Relaxed surfaces of Ag2HgSnTeS3 (Cm)

Miller indices refer to the conventional cell with roughly a = 8.6 Å, b = 8.4 Å, c = 7.4 Å, beta = 124.7°. A slab's termination, or an adsorbate's site, needn't be the most stable one. Unless it was free, the lattice is the bulk crystal's, which may come from another functional.

A (001) slab (6 Ag, 3 Hg, 9 S, 3 Sn and 3 Te atoms), relaxed in r2SCAN+rVV10 with the first 13 atoms held:
24
Lattice="5.8601 0 0 -0.2176 5.856 0 0 0 32.621" pbc="T T F"
Te -0.146 5.787 11.805
Ag 1.526 1.872 13.274
Ag 3.828 4.262 13.274
S 2.883 0.183 14.624
S 5.567 2.968 14.624
Sn 4.338 1.467 16.099
Hg 1.307 4.387 16.121
S 5.766 0.09 17.466
Te 2.827 2.922 17.879
Ag 0.941 1.397 19.347
Ag 4.282 4.864 19.347
S 2.68 0.103 20.698
S 5.639 3.174 20.698
Ag 1.456 1.448 8.301
S 5.725 3.173 8.509
S 2.836 5.59 8.498
Hg 4.461 1.411 9.962
Sn 1.387 4.353 10.023
S 2.798 2.931 11.393
Hg 4.311 1.516 22.22
Sn 1.254 4.447 22.155
S 2.923 3.381 23.539
Te 5.374 5.62 24.011
Ag 1.463 1.65 24.065

A (010) slab (6 Ag, 3 Hg, 9 S, 3 Sn and 3 Te atoms), relaxed in r2SCAN+rVV10 with the first 10 atoms held:
24
Lattice="7.3442 0 0 -2.5993 6.9798 0 0 0 26.3999" pbc="T T F"
S 4.645 4.413 11.068
S 2.272 0.923 11.266
Ag 4.691 6.884 11.541
Sn 3.58 0.223 13.2
S 5.825 1.095 13.2
Hg -1.368 3.71 13.2
Te 1.273 4.468 13.2
Ag 4.691 6.884 14.859
S 2.272 0.923 15.134
S 4.645 4.413 15.332
S 4.862 4.547 7.082
Ag 2.712 4.312 7.947
Te 6.448 0.99 8.825
Sn 5.857 3.711 9.033
S 0.763 4.686 9.209
Hg 4.067 0.171 9.664
Ag 2.308 3.423 10.781
Ag 2.308 3.423 15.619
Hg 4.067 0.171 16.736
S 0.763 4.686 17.191
Sn 5.857 3.711 17.367
Te 6.448 0.99 17.575
Ag 2.712 4.312 18.453
S 4.862 4.547 19.318

A (001) slab (6 Ag, 3 Hg, 9 S, 3 Sn and 3 Te atoms), relaxed in r2SCAN+rVV10 with the first 11 atoms held:
24
Lattice="5.8601 0 0 -0.2176 5.856 0 0 0 31.1523" pbc="T T F"
Te -0.146 5.787 11.805
Ag 1.526 1.872 13.274
Ag 3.828 4.262 13.274
S 2.883 0.183 14.624
S 5.567 2.968 14.624
Sn 4.338 1.467 16.099
Hg 1.307 4.387 16.121
S 5.766 0.09 17.466
Te 2.827 2.922 17.879
Ag 0.941 1.397 19.347
Ag 4.282 4.864 19.347
Ag 0.961 1.02 7.545
Ag 4.659 4.858 7.545
S -0.088 2.946 8.409
S 2.696 5.834 8.409
Sn 1.34 4.355 9.936
Hg 4.377 1.429 10.136
S 2.762 2.985 11.347
S 2.69 0.116 20.641
S 5.627 3.164 20.641
Sn 1.241 4.451 22.109
Hg 4.166 1.632 22.319
S 2.597 3.144 23.561
Te 5.792 0.065 23.86

A (110) slab (12 Ag, 6 Hg, 18 S, 6 Sn and 6 Te atoms), relaxed in r2SCAN+rVV10 with the first 22 atoms held:
48
Lattice="7.3096 0 0 2.681 10.7674 0 0 0 30.2892" pbc="T T F"
S 2.181 1.076 11.641
S 7.176 6.46 11.641
Hg 4.608 0.641 12.496
Hg 2.294 6.025 12.496
Te 6.042 2.912 13.071
Te 3.728 8.296 13.071
Ag 1.296 1.961 13.824
Ag 6.291 7.345 13.824
S 2.238 4.259 14.418
S 7.234 9.643 14.418
Sn 4.538 3.91 15.147
Sn 9.533 9.293 15.147
S 0.653 0.558 15.809
S 5.648 5.942 15.809
Ag 3.141 0.249 15.985
Ag 8.136 5.632 15.985
S 4.39 2.263 16.937
S 2.075 7.646 16.937
Hg 6.817 1.828 17.793
Hg 4.503 7.211 17.793
Te 8.251 4.099 18.367
Te 5.937 9.482 18.367
Te 8.435 7.514 7.35
Te 3.631 1.957 7.584
Hg 5.411 10.35 8.212
S 7.412 3.234 8.902
Ag 2.9 6.365 8.911
Ag 5.895 1.338 9.151
S 4.896 8.252 9.202
Sn 7.344 7.986 9.749
Sn 2.229 2.797 9.883
S 8.353 10.085 10.547
S 3.544 4.73 10.562
Ag 6.074 4.34 10.651
Ag 3.544 9.841 10.724
Ag 3.426 3.045 19.176
Ag 8.458 8.436 19.194
S 6.705 0.049 19.698
S 4.47 5.423 19.671
Sn 4.422 10.725 20.358
Sn 6.719 4.794 20.531
Ag 5.353 1.683 21.035
Ag 3.358 7.163 20.989
S 8.105 6.831 21.2
S 2.896 1.791 21.285
Hg 6.244 8.106 21.838
S 4.181 9.131 22.284
S 6.469 3.45 22.38

A (11-1) slab (12 Ag, 6 Hg, 18 S, 6 Sn and 6 Te atoms), relaxed in r2SCAN+rVV10 with the first 22 atoms held:
48
Lattice="7.3096 0 0 -2.8912 10.8554 0 0 0 30.1604" pbc="T T F"
S 3.439 1.851 11.649
S -1.661 7.278 11.649
Hg 2.294 4.065 12.453
Hg 4.503 9.492 12.453
S -0.134 3.325 13.065
S 2.075 8.752 13.065
Ag 4.082 0.221 13.451
Ag -1.019 5.649 13.451
Te 3.728 5.122 14.544
Te -1.373 10.549 14.544
Sn 0.014 1.937 15.064
Sn 2.223 7.365 15.064
S 5.024 1.303 15.564
S -0.076 6.731 15.564
Ag 3.613 3.132 16.561
Ag -1.487 8.56 16.561
S 1.125 3.028 16.902
S 3.334 8.455 16.902
Hg -0.021 5.241 17.707
Hg 2.189 10.669 17.707
S 4.862 4.502 18.319
S -0.239 9.929 18.319
S 1.957 2.379 7.809
S 4.184 7.397 7.852
Hg -0.965 8.335 8.167
Te 5.633 3.903 8.718
Te 1.034 9.831 8.915
Ag 3.789 9.434 9.1
Ag 0.956 4.196 9.154
Sn 2.216 1.098 9.706
Sn 4.427 5.981 9.929
S 0.003 0.364 10.544
S 2.084 5.828 10.576
Ag 5.864 2.491 11.036
Ag 0.689 7.989 10.992
Ag 1.983 1.496 18.68
Ag 3.934 6.812 18.721
Te 6.613 0.895 19.716
Te 1.33 6.359 19.831
Sn 4.868 2.966 20.24
Sn -0.045 8.745 20.432
S 4.824 8.214 20.779
S 2.735 2.248 20.971
Ag 1.011 3.953 21.141
Ag 2.854 9.848 21.404
Hg 5.37 6.1 21.637
S 6.006 3.926 22.229
S 0.759 9.424 22.503
